Relaxed structures from a DFT study of these cases:
- a regular C-C bond with added 2 F near the interface of SiO2 on the polar faces of 4H-SiC (model 4)
- a regular C-C bond near the interface of SiO2 on the polar faces of 4H-SiC (model 4)

They can include metastable forms and reference structures, such as a clean host or a free molecule. Learned potentials proposed many of the starting structures, and made any amorphous part.

A periodic cell (C92F2H8O62Si118, charge -1, net moment 1 μB), relaxed in r2SCAN:
282
Lattice="11.0972 0 0 -0.4268 11.089 0 -0.2095 -0.4619 25.8273" pbc="T T T"
C 8.877 4.108 0.64
C 10.208 9.205 0.555
C 1.639 0.383 0.701
C 9.73 1.113 0.71
C 6.703 1.906 0.678
C 0.756 3.321 0.697
C 7.171 9.954 0.695
C 4.174 10.657 0.736
C 3.762 2.566 0.817
C 5.913 4.705 0.795
C 2.939 5.526 0.765
C -0.052 6.269 0.754
C 8.039 7.025 0.784
C 5.066 7.729 0.819
C 2.176 8.552 0.761
Si 6.308 0.144 1.255
Si 0.344 1.6 1.333
Si 8.441 2.362 1.29
Si 2.472 3.809 1.343
Si 10.587 4.559 1.332
Si 1.672 6.779 1.296
Si 9.762 7.512 1.304
Si 0.798 9.739 1.307
Si 8.915 10.45 1.258
Si 3.342 0.834 1.367
Si 7.62 5.295 1.361
Si 4.638 5.998 1.351
Si 6.765 8.23 1.383
Si 5.439 3.048 1.505
Si 3.836 8.964 1.508
C 6.344 0.126 3.191
C 0.358 1.595 3.222
C 8.464 2.345 3.202
C 2.485 3.809 3.242
C 10.597 4.553 3.224
C 1.657 6.786 3.209
C 9.759 7.52 3.209
C 0.79 9.722 3.207
C 8.908 10.459 3.178
C 3.35 0.843 3.255
C 5.472 3.056 3.338
C 7.619 5.291 3.251
C 4.651 6.014 3.253
C 6.771 8.253 3.262
C 3.806 8.983 3.34
Si 9.744 1.102 3.834
Si -0.059 6.287 3.837
Si 10.178 9.236 3.843
Si 7.197 9.984 3.844
Si 1.637 0.36 3.858
Si 6.774 1.831 3.88
Si 3.755 2.57 3.901
Si 0.778 3.321 3.858
Si 8.897 4.059 3.864
Si 5.92 4.795 3.902
Si 2.927 5.538 3.854
Si 8.056 7.021 3.867
Si 5.081 7.74 3.908
Si 2.071 8.495 3.874
Si 4.224 10.724 3.889
C 1.641 0.366 5.742
C 9.745 1.104 5.73
C 0.781 3.321 5.74
C 8.898 4.057 5.749
C 2.926 5.543 5.737
C -0.064 6.284 5.726
C 10.175 9.243 5.732
C 7.195 9.988 5.74
C 6.775 1.839 5.766
C 3.772 2.577 5.772
C 5.922 4.799 5.774
C 8.05 7.021 5.752
C 5.072 7.755 5.777
C 2.067 8.503 5.751
C 4.22 10.726 5.767
Si 8.049 0.612 6.402
Si 5.068 1.354 6.412
Si 2.062 2.097 6.385
Si 10.175 2.826 6.385
Si 7.199 3.564 6.407
Si 4.206 4.308 6.383
Si 1.214 5.05 6.362
Si 9.328 5.785 6.376
Si 6.343 6.523 6.404
Si 3.354 7.268 6.379
Si 0.357 8.011 6.373
Si 8.468 8.753 6.38
Si 5.496 9.49 6.403
Si 2.505 10.231 6.383
Si 10.601 10.969 6.372
C 1.216 5.054 8.24
C -0.065 -0.111 8.258
C 8.045 0.618 8.298
C 5.072 1.353 8.305
C 2.068 2.11 8.264
C 10.174 2.828 8.282
C 7.2 3.567 8.303
C 4.211 4.306 8.26
C 9.322 5.788 8.263
C 6.331 6.525 8.283
C 3.355 7.271 8.257
C 0.355 8.016 8.26
C 8.461 8.757 8.273
C 5.495 9.494 8.3
C 2.51 10.236 8.268
Si 1.651 0.386 8.878
Si 9.749 1.101 8.929
Si 3.782 2.587 8.898
Si 0.782 3.342 8.897
Si 8.91 4.068 8.927
Si 5.909 4.795 8.914
Si 2.929 5.537 8.864
Si -0.064 6.279 8.873
Si 8.035 7.022 8.889
Si 5.056 7.767 8.912
Si 2.076 8.505 8.873
Si 10.169 9.26 8.885
Si 7.199 9.993 8.949
Si 4.213 10.719 8.944
Si 6.775 1.849 8.958
C 1.658 0.397 10.734
C 2.933 5.529 10.72
C -0.06 6.282 10.738
C 2.075 8.501 10.736
C 9.747 1.099 10.821
C 3.787 2.583 10.765
C 0.778 3.354 10.776
C 8.914 4.08 10.823
C 5.902 4.791 10.795
C 8.026 7.024 10.754
C 5.052 7.773 10.797
C 10.171 9.267 10.754
C 4.213 10.718 10.848
C 6.779 1.858 10.87
C 7.198 10.006 10.857
Si 1.659 6.76 11.332
Si 9.754 7.525 11.32
Si 0.801 9.758 11.327
Si 3.353 0.883 11.438
Si 0.367 1.617 11.389
Si 2.505 3.806 11.378
Si 7.605 5.297 11.419
Si 4.618 6.037 11.387
Si 6.768 8.271 11.429
Si 6.343 0.147 11.537
Si 8.504 2.357 11.496
Si 5.463 3.067 11.472
Si 10.619 4.596 11.482
Si 3.749 8.982 11.459
Si 8.915 10.468 11.529
C 9.744 7.522 13.133
C 0.838 9.786 13.149
C 0.377 1.625 13.22
C 1.691 6.706 13.169
C 3.368 1.029 13.346
C 2.588 3.708 13.251
C 7.563 5.287 13.306
C 4.596 6.047 13.255
C 6.774 8.272 13.312
C 8.697 2.417 13.373
C 5.254 3.059 13.382
C 3.712 8.959 13.398
C 6.322 0.141 13.457
C 10.653 4.634 13.472
C 8.935 10.438 13.554
C 3.672 2.634 13.743
Si 1.638 0.395 13.849
Si 8.094 7.041 13.816
Si 0.844 3.291 13.95
Si 5.805 4.803 13.904
Si 2.92 5.475 13.852
Si 0.001 6.492 13.918
Si 5.08 7.728 13.912
Si 1.892 8.431 13.896
Si 10.353 9.119 13.931
Si 8.886 4.151 14.045
Si 4.137 10.693 14.028
Si 9.867 1.119 14.094
Si 7.158 9.962 14.088
Si 6.252 1.78 14.406
H 3.593 2.669 14.822
C 0.388 8.022 15.131
O 1.419 0.269 15.446
O 8.429 7.045 15.428
F 5.026 1.519 15.46
O 5.667 4.931 15.536
O 2.838 5.447 15.486
O 5.384 7.53 15.524
O 10.25 1.277 15.639
O 0.924 3.065 15.557
O 4.23 10.25 15.621
O 7.31 2.015 15.672
O 8.66 4.435 15.661
O 6.841 9.842 15.717
H 0.398 8.095 16.212
Si 0.796 1.566 16.329
Si 8.477 5.823 16.498
Si 5.621 6.251 16.504
Si 5.494 10.119 16.627
F 2.307 1.764 17.033
Si 2.936 5.501 17.098
Si 6.885 1.832 17.262
O 7.055 6.083 17.297
O 9.792 5.854 17.426
O 6.261 0.365 17.468
O 1.478 6.087 17.534
O 4.306 6.339 17.451
O 5.745 2.922 17.622
O 0.117 1.416 17.81
O 5.02 9.137 17.848
O 3.322 4.141 17.878
Si 0.02 6.262 18.238
O 8.103 1.899 18.343
Si 4.585 3.442 18.616
O -0.244 7.826 18.594
Si 0.191 0.914 19.298
Si 4.628 9.636 19.347
O 10.473 10.405 19.335
O 3.953 -0.273 19.38
O 3.905 2.289 19.472
O 0.071 5.294 19.56
O 5.433 4.361 19.686
Si 0.011 8.982 19.698
Si 8.551 1.971 19.91
O 1.607 9.082 19.882
O 1.64 1.017 20.028
Si 3.249 0.987 20.101
O 10.16 1.815 20.072
O 5.967 10.105 20.065
O 2.275 6.524 20.258
O 4.068 8.414 20.27
O 7.935 3.397 20.44
Si 2.564 8.065 20.689
Si 1.119 5.486 20.758
O 7.995 0.786 20.89
Si 6.443 3.899 20.87
O 8.244 9.257 20.973
O 10.58 8.424 21.131
Si 7.089 10.366 21.149
O 1.859 4.178 21.376
O 5.805 2.606 21.597
O 3.669 1.05 21.696
O 8.559 6.726 21.743
Si 9.147 8.232 21.818
O 6.514 5.131 21.919
O 0.432 6.159 22.064
O 2.18 8.207 22.276
Si 4.567 2.127 22.488
O 6.561 10.06 22.652
Si 7.477 6.089 22.771
Si 2.453 4.356 22.891
O 3.765 3.455 22.968
Si 1.416 7.005 23.067
O 2.642 5.928 23.333
O 6.63 7.358 23.41
O 9.179 8.53 23.429
Si 6.245 8.926 23.758
O 5.201 1.509 23.866
O 8.237 5.162 23.908
O 7.643 2.534 24.045
O 4.637 9.013 23.96
O 2.967 -0.352 24.136
O 0.99 1.419 24.101
O 10.105 3.224 24.088
O 1.443 3.923 24.054
O -0.02 10.041 24.07
O 0.335 7.447 24.198
Si 10.376 8.661 24.52
Si 8.643 3.711 24.577
Si 1.468 -0.008 24.671
Si 0.464 2.835 24.676
Si 6.254 2.257 24.843
Si 3.461 9.618 24.871
O 7.038 9.45 25.072
O 5.726 3.82 25.205
O 2.448 8.322 25.2
H 9.524 0.658 25.437
H 2.765 5.076 25.502
H -0.268 5.791 25.487
H 7.789 6.57 25.521
H 3.618 2.116 25.55
H 4.8 7.275 25.554

A periodic cell (C92F2H8O62Si118, charge +2), relaxed in HSE06:
282
Lattice="11.0972 0 0 -0.4268 11.089 0 -0.2095 -0.4619 25.8273" pbc="T T T"
C 10.215 9.215 0.566
C 1.643 0.396 0.729
C 9.735 1.128 0.734
C 6.711 1.924 0.704
C 0.761 3.334 0.727
C 8.886 4.127 0.666
C 7.175 9.963 0.687
C 3.768 2.58 0.846
C 5.921 4.72 0.818
C 2.942 5.541 0.796
C -0.045 6.287 0.781
C 8.043 7.037 0.811
C 5.068 7.743 0.847
C 2.183 8.57 0.776
C 4.179 10.672 0.764
Si 6.317 0.157 1.262
Si 8.449 2.379 1.308
Si 1.678 6.799 1.317
Si 9.766 7.526 1.322
Si 0.801 9.751 1.321
Si 8.918 10.461 1.26
Si 3.346 0.847 1.387
Si 0.348 1.613 1.353
Si 2.476 3.824 1.365
Si 10.593 4.575 1.352
Si 7.625 5.311 1.385
Si 4.643 6.011 1.371
Si 6.768 8.245 1.398
Si 5.443 3.063 1.527
Si 3.839 8.978 1.53
C 6.346 0.137 3.205
C 0.357 1.607 3.245
C 8.465 2.359 3.224
C 10.596 4.568 3.248
C 1.656 6.802 3.233
C 9.758 7.534 3.232
C 0.788 9.734 3.227
C 8.906 10.469 3.191
C 3.348 0.856 3.279
C 2.484 3.822 3.267
C 7.619 5.303 3.277
C 4.65 6.026 3.276
C 6.77 8.267 3.283
C 5.472 3.069 3.364
C 3.803 8.996 3.366
Si 9.743 1.112 3.838
Si -0.06 6.302 3.846
Si 10.177 9.249 3.85
Si 7.197 9.997 3.849
Si 1.634 0.37 3.863
Si 6.775 1.843 3.884
Si 3.752 2.583 3.908
Si 0.775 3.334 3.865
Si 8.897 4.072 3.873
Si 5.92 4.808 3.911
Si 2.925 5.554 3.861
Si 8.056 7.034 3.875
Si 5.079 7.752 3.916
Si 2.068 8.51 3.885
Si 4.224 10.738 3.893
C 9.739 1.114 5.749
C -0.07 6.297 5.747
C 1.634 0.375 5.76
C 6.77 1.85 5.782
C 3.764 2.59 5.79
C 0.771 3.334 5.757
C 8.893 4.068 5.769
C 5.916 4.813 5.793
C 2.917 5.558 5.754
C 8.045 7.032 5.771
C 5.064 7.768 5.796
C 2.06 8.517 5.773
C 10.172 9.255 5.75
C 7.191 9.999 5.758
C 4.214 10.738 5.782
Si 11.021 -0.111 6.374
Si 8.043 0.623 6.399
Si 5.062 1.365 6.401
Si 2.049 2.106 6.375
Si 10.166 2.835 6.384
Si 7.193 3.576 6.402
Si 4.197 4.325 6.373
Si 1.206 5.061 6.36
Si 9.322 5.795 6.379
Si 6.337 6.538 6.402
Si 3.345 7.282 6.381
Si 0.351 8.022 6.378
Si 8.466 8.762 6.378
Si 5.489 9.503 6.398
Si 2.499 10.243 6.383
C 11.021 -0.102 8.279
C 8.034 0.627 8.315
C 5.058 1.366 8.309
C 2.045 2.118 8.268
C 10.159 2.834 8.299
C 7.187 3.58 8.316
C 4.196 4.325 8.261
C 1.202 5.061 8.255
C 9.311 5.792 8.28
C 6.319 6.543 8.296
C 3.342 7.285 8.277
C 0.349 8.024 8.28
C 8.458 8.762 8.282
C 5.484 9.509 8.31
C 2.499 10.249 8.287
Si 3.758 2.602 8.838
Si 2.911 5.552 8.848
Si 1.638 0.395 8.869
Si 9.736 1.109 8.926
Si 6.759 1.861 8.931
Si 0.764 3.35 8.881
Si 8.898 4.074 8.924
Si 5.893 4.816 8.884
Si -0.076 6.287 8.87
Si 8.027 7.03 8.879
Si 5.042 7.786 8.902
Si 2.065 8.519 8.88
Si 10.164 9.265 8.882
Si 7.194 9.992 8.927
Si 4.202 10.732 8.927
C 3.746 2.607 10.719
C 2.908 5.546 10.733
C 1.645 0.411 10.756
C 9.725 1.101 10.844
C 0.749 3.358 10.796
C 8.896 4.073 10.847
C 5.874 4.815 10.793
C -0.074 6.286 10.751
C 8.016 7.022 10.757
C 5.034 7.8 10.805
C 2.067 8.52 10.766
C 10.171 9.269 10.769
C 7.196 9.993 10.839
C 6.752 1.866 10.884
C 4.204 10.739 10.872
Si 5.421 3.094 11.339
Si 2.465 3.829 11.307
Si 1.634 6.783 11.336
Si 9.741 7.526 11.314
Si 0.793 9.77 11.347
Si 3.342 0.91 11.377
Si 0.345 1.618 11.385
Si 7.589 5.299 11.401
Si 4.59 6.076 11.363
Si 6.759 8.261 11.415
Si 6.359 0.125 11.493
Si 8.478 2.355 11.492
Si 10.594 4.609 11.485
Si 3.737 9.008 11.48
Si 8.903 10.449 11.504
C 9.733 7.515 13.133
C 0.36 1.616 13.24
C 4.538 6.125 13.234
C 1.671 6.731 13.181
C 0.845 9.83 13.19
C 4.946 3.234 13.319
C 2.539 3.69 13.288
C 7.523 5.251 13.29
C 6.767 8.213 13.308
C 6.41 0.071 13.405
C 3.388 1.154 13.373
C 8.541 2.347 13.425
C 3.573 2.671 13.463
C 10.615 4.634 13.497
C 3.713 9.05 13.46
C 8.925 10.397 13.542
Si 8.092 6.999 13.811
Si 1.654 0.44 13.866
Si 5.745 4.945 13.883
Si 2.896 5.522 13.851
Si -0.017 6.503 13.932
Si 5.055 7.777 13.926
Si 1.886 8.459 13.928
Si 10.35 9.106 13.929
Si 9.859 1.064 13.997
Si 0.77 3.286 13.956
Si 8.845 4.126 14.045
Si 4.224 10.809 14.014
Si 7.168 9.848 14.08
Si 7.16 1.52 14.235
F 5.712 2.435 14.329
C 0.374 8.028 15.14
O 8.437 6.962 15.414
O 1.497 0.436 15.5
O 5.629 4.956 15.502
O 2.808 5.411 15.472
O 5.328 7.535 15.531
O 10.101 1.157 15.618
O 0.831 3.021 15.585
O 4.305 10.673 15.639
O 8.573 4.355 15.657
O 6.778 9.796 15.696
O 7.389 1.635 15.806
F 3.544 2.28 15.891
Si 0.488 1.528 16.191
H 0.358 8.095 16.222
Si 8.452 5.757 16.506
Si 5.594 6.258 16.51
H 3.397 2.939 16.556
Si 5.477 10.15 16.654
Si 2.929 5.457 17.09
O 7.027 6.059 17.279
Si 6.939 1.7 17.368
O 9.783 5.75 17.403
O 1.458 5.939 17.54
O 4.277 6.301 17.455
O 6.3 0.267 17.636
O 5.799 2.821 17.565
O 3.428 4.018 17.714
O 0.562 1.48 17.771
O 4.9 9.126 17.78
Si -0.005 6.177 18.249
O 8.188 1.857 18.356
O -0.246 7.756 18.517
Si 4.684 3.374 18.605
O -0.515 10.374 19.126
Si 0.317 0.862 19.252
Si 4.634 9.569 19.346
O 3.9 2.239 19.381
O 4.003 -0.307 19.456
O 5.533 4.296 19.629
O 0.034 5.243 19.579
Si 0.042 8.933 19.603
O 1.637 8.997 19.773
O 10.236 1.734 19.948
Si 8.62 1.913 19.93
O 6.013 9.975 20.022
O 1.704 0.956 20.062
Si 3.314 0.963 20.155
O 2.247 6.455 20.233
O 4.068 8.324 20.217
O 8.02 3.347 20.436
Si 2.559 7.998 20.647
Si 1.08 5.453 20.785
O 8.02 0.729 20.855
Si 6.534 3.879 20.866
O -0.502 8.438 21.04
O 8.29 9.253 20.954
Si 7.101 10.307 21.134
O 1.807 4.15 21.411
O 5.86 2.598 21.567
O 3.722 1.109 21.719
O 8.595 6.733 21.738
Si 9.192 8.232 21.799
O 6.586 5.134 21.866
O 0.399 6.173 22.057
O 2.166 8.186 22.218
Si 4.627 2.186 22.503
O 6.556 10.029 22.628
Si 7.508 6.104 22.765
O 3.839 3.54 22.893
Si 2.47 4.356 22.898
Si 1.404 7.008 23.05
O 2.616 5.931 23.316
O 6.64 7.359 23.39
O 9.232 8.543 23.399
Si 6.244 8.917 23.762
O 5.23 1.577 23.881
O 8.238 5.182 23.916
O 4.641 9.025 23.985
O 0.944 1.409 24.132
O 7.675 2.559 24.079
O 10.144 3.304 24.113
O 1.543 3.861 24.097
O 0.01 10.036 24.09
O 2.978 -0.329 24.169
O 0.356 7.451 24.201
Si 10.398 8.665 24.526
Si 8.667 3.746 24.6
Si 1.473 0.001 24.699
Si 0.481 2.844 24.704
Si 6.285 2.294 24.878
Si 3.467 9.633 24.899
O 7.04 9.43 25.078
O 5.749 3.845 25.247
O 2.453 8.343 25.236
H 9.533 0.68 25.462
H 2.763 5.088 25.533
H -0.259 5.812 25.514
H 7.791 6.572 25.548
H 3.629 2.129 25.581
H 4.797 7.293 25.583

A periodic cell (C92F2H8O62Si118, charge +1, net moment 1 μB), relaxed in HSE06:
282
Lattice="11.0972 0 0 -0.4268 11.089 0 -0.2095 -0.4619 25.8273" pbc="T T T"
C 10.213 9.214 0.562
C 1.64 0.397 0.727
C 9.732 1.129 0.731
C 6.708 1.925 0.705
C 0.759 3.335 0.724
C 8.884 4.127 0.666
C 7.173 9.962 0.686
C 3.765 2.582 0.842
C 5.919 4.721 0.814
C 2.938 5.543 0.792
C -0.049 6.288 0.779
C 8.04 7.039 0.809
C 5.065 7.745 0.846
C 2.18 8.571 0.776
C 4.177 10.673 0.762
Si 6.314 0.157 1.262
Si 8.446 2.38 1.309
Si 1.674 6.801 1.317
Si 9.763 7.528 1.321
Si 0.798 9.752 1.321
Si 8.915 10.462 1.259
Si 3.343 0.849 1.384
Si 0.345 1.614 1.351
Si 2.473 3.826 1.363
Si 10.59 4.577 1.351
Si 7.622 5.312 1.384
Si 4.64 6.012 1.369
Si 6.765 8.246 1.4
Si 5.44 3.065 1.525
Si 3.835 8.98 1.53
C 6.342 0.141 3.202
C 0.353 1.611 3.242
C 8.462 2.363 3.222
C 10.592 4.572 3.244
C 1.651 6.806 3.23
C 9.753 7.538 3.229
C 0.783 9.737 3.224
C 8.902 10.473 3.188
C 3.344 0.859 3.274
C 2.479 3.827 3.263
C 7.615 5.308 3.273
C 4.646 6.03 3.272
C 6.766 8.27 3.282
C 5.467 3.073 3.36
C 3.798 9 3.363
Si 9.739 1.116 3.839
Si -0.065 6.307 3.848
Si 7.193 10 3.849
Si 1.629 0.374 3.863
Si 6.771 1.847 3.883
Si 3.747 2.587 3.907
Si 0.77 3.339 3.864
Si 8.893 4.076 3.873
Si 5.915 4.813 3.91
Si 2.919 5.558 3.86
Si 8.052 7.038 3.876
Si 5.074 7.756 3.916
Si 2.063 8.514 3.886
Si 10.172 9.253 3.851
Si 4.219 10.741 3.893
C 9.734 1.121 5.745
C 2.911 5.565 5.749
C -0.076 6.304 5.745
C 10.165 9.262 5.749
C 1.627 0.38 5.755
C 6.765 1.856 5.776
C 3.757 2.596 5.784
C 0.764 3.341 5.751
C 8.888 4.075 5.765
C 5.911 4.82 5.787
C 8.04 7.039 5.767
C 5.058 7.775 5.791
C 2.054 8.523 5.77
C 7.185 10.005 5.753
C 4.208 10.743 5.777
Si 11.014 -0.103 6.377
Si 8.037 0.629 6.4
Si 5.056 1.371 6.399
Si 2.039 2.113 6.372
Si 10.16 2.842 6.387
Si 7.188 3.583 6.402
Si 4.191 4.332 6.37
Si 1.2 5.068 6.362
Si 9.316 5.801 6.382
Si 6.332 6.547 6.4
Si 3.34 7.288 6.382
Si 0.345 8.029 6.381
Si 8.459 8.77 6.381
Si 5.483 9.51 6.4
Si 2.493 10.251 6.385
C 4.189 4.334 8.25
C 11.01 -0.091 8.278
C 8.027 0.636 8.307
C 5.051 1.373 8.298
C 2.031 2.126 8.253
C 10.151 2.843 8.298
C 7.182 3.589 8.307
C 1.195 5.07 8.251
C 9.305 5.801 8.28
C 6.313 6.555 8.285
C 3.335 7.293 8.273
C 0.341 8.034 8.28
C 8.449 8.773 8.28
C 5.478 9.518 8.307
C 2.492 10.259 8.285
Si 3.744 2.608 8.825
Si 1.628 0.407 8.87
Si 9.724 1.121 8.936
Si 6.754 1.869 8.931
Si 0.757 3.36 8.886
Si 8.889 4.081 8.932
Si 5.89 4.828 8.877
Si 2.906 5.559 8.851
Si -0.082 6.295 8.874
Si 8.019 7.04 8.881
Si 5.036 7.795 8.905
Si 2.059 8.528 8.882
Si 10.155 9.275 8.885
Si 7.184 10.006 8.935
Si 4.197 10.742 8.93
C 3.726 2.61 10.681
C 2.904 5.553 10.729
C 1.63 0.424 10.752
C 0.742 3.371 10.794
C 5.875 4.833 10.764
C -0.08 6.296 10.752
C 8.008 7.037 10.753
C 5.027 7.808 10.803
C 2.06 8.53 10.763
C 10.159 9.283 10.767
C 7.183 10.014 10.845
C 9.707 1.12 10.853
C 6.742 1.881 10.858
C 8.888 4.083 10.851
C 4.2 10.75 10.866
Si 5.402 3.109 11.315
Si 2.464 3.835 11.319
Si 1.632 6.79 11.339
Si 9.733 7.539 11.315
Si 0.783 9.781 11.341
Si 3.336 0.922 11.365
Si 0.329 1.636 11.391
Si 7.58 5.311 11.401
Si 4.589 6.077 11.366
Si 6.751 8.277 11.415
Si 6.349 0.161 11.511
Si 8.444 2.37 11.521
Si 10.587 4.617 11.492
Si 3.733 9.02 11.48
Si 8.892 10.467 11.515
C 4.908 3.292 13.127
C 9.726 7.53 13.131
C 0.332 1.636 13.242
C 4.545 6.12 13.234
C 1.67 6.741 13.182
C 0.836 9.842 13.179
C 2.533 3.697 13.293
C 7.518 5.27 13.286
C 6.761 8.243 13.302
C 6.394 0.133 13.43
C 3.387 1.169 13.35
C 3.622 2.693 13.409
C 8.473 2.368 13.467
C 10.612 4.643 13.505
C 3.711 9.061 13.459
C 8.913 10.418 13.543
Si 1.642 0.46 13.839
Si 8.079 7.016 13.808
Si 5.737 4.876 13.864
Si 2.899 5.521 13.854
Si -0.022 6.516 13.929
Si 5.057 7.776 13.916
Si 1.879 8.472 13.921
Si 10.338 9.125 13.924
Si 9.82 1.095 14.019
Si 0.78 3.297 13.968
Si 8.832 4.14 14.043
Si 4.219 10.833 13.989
Si 7.149 9.892 14.068
Si 7.043 1.618 14.385
F 5.698 2.327 14.91
C 0.367 8.047 15.134
O 8.438 6.984 15.41
O 1.525 0.427 15.476
O 5.623 4.96 15.484
O 2.806 5.398 15.47
O 5.331 7.549 15.52
O 10.158 1.154 15.619
O 0.885 3.016 15.593
O 4.264 10.691 15.649
O 8.57 4.376 15.659
O 6.747 9.788 15.684
O 7.637 1.501 15.892
Si 0.537 1.526 16.193
H 0.354 8.11 16.216
H 3.803 0.782 16.451
Si 8.445 5.778 16.502
Si 5.582 6.258 16.486
Si 5.474 10.141 16.652
F 3.442 1.555 16.841
Si 2.947 5.412 17.092
O 7.017 6.077 17.265
Si 7.015 1.664 17.385
O 9.776 5.774 17.407
O 4.266 6.326 17.422
O 1.464 5.92 17.531
O 6.262 0.272 17.625
O 5.903 2.819 17.572
O 0.554 1.468 17.776
O 3.461 4.05 17.792
O 4.901 9.121 17.784
Si 0.011 6.176 18.233
O 8.219 1.76 18.436
O -0.216 7.759 18.519
Si 4.724 3.356 18.56
O -0.486 10.376 19.151
Si 0.347 0.868 19.262
Si 4.65 9.577 19.349
O 4.007 -0.314 19.447
O 4.008 2.248 19.45
O 5.592 4.277 19.605
O 0.044 5.254 19.576
Si 0.064 8.929 19.609
O 1.657 8.994 19.793
O 10.279 1.726 20
Si 8.66 1.887 19.99
O 6.028 10.01 20.018
O 1.743 0.98 20.051
Si 3.353 0.977 20.146
O 2.272 6.455 20.244
O 4.095 8.335 20.238
O 8.057 3.326 20.475
Si 2.585 7.996 20.656
Si 1.096 5.454 20.774
O 8.075 0.71 20.938
Si 6.554 3.863 20.852
O -0.495 8.435 21.044
O 8.277 9.215 20.951
Si 7.113 10.295 21.146
O 1.81 4.146 21.409
O 5.888 2.596 21.591
O 3.744 1.081 21.725
O 8.613 6.713 21.75
Si 9.2 8.216 21.797
O 6.597 5.122 21.86
O 0.414 6.171 22.052
O 2.186 8.18 22.23
Si 4.639 2.175 22.496
O 6.552 10.004 22.631
Si 7.511 6.087 22.761
O 3.839 3.523 22.891
Si 2.475 4.346 22.892
Si 1.414 7.001 23.049
O 2.623 5.919 23.321
O 6.642 7.342 23.392
O 9.235 8.538 23.398
Si 6.243 8.898 23.764
O 5.23 1.569 23.887
O 8.237 5.175 23.923
O 4.64 9.01 23.991
O 0.939 1.404 24.132
O 7.678 2.55 24.086
O 10.144 3.3 24.113
O 1.545 3.854 24.092
O 0.013 10.03 24.088
O 2.977 -0.332 24.169
O 0.361 7.445 24.197
Si 10.401 8.658 24.522
Si 8.667 3.74 24.602
Si 1.472 -0.002 24.697
Si 0.482 2.841 24.701
Si 6.284 2.291 24.878
Si 3.466 9.63 24.898
O 7.039 9.417 25.079
O 5.749 3.844 25.244
O 2.45 8.343 25.236
H 9.529 0.682 25.459
H 2.757 5.091 25.529
H -0.262 5.814 25.512
H 7.787 6.574 25.546
H 3.626 2.131 25.577
H 4.795 7.294 25.582
